Relaxed structures: Fm-3m Au(100) on Fm-3m CrN(100)

2 cells of Au(100) on 1 of CrN(100), with [011] along [011]; the film is strained by +2.7% and −0.9% in the plane and −1.7% along its normal. The learned potential PET-MAD placed the film on the substrate, for up to three pairs of terminations. DFT then relaxed up to 6 Å on each side of the interface, with the rest of the substrate held and the rest of the film rigid, and the same atoms of each slab alone.

The strained slab of Fm-3m Au(100) alone (Au12), relaxed in r2SCAN+rVV10:
12
Lattice="2.9853 0 0 0 5.7655 0 0 0 24" pbc="T T F"
Au 1.767 1.352 6.993
Au 1.767 4.234 6.993
Au 0.274 2.793 8.971
Au 0.274 5.676 8.971
Au 1.767 1.352 10.993
Au 1.767 4.235 10.993
Au 0.275 2.794 13.011
Au 0.275 5.676 13.011
Au 1.764 1.345 15.044
Au 1.764 4.227 15.044
Au 0.273 2.788 17.045
Au 0.273 5.67 17.045
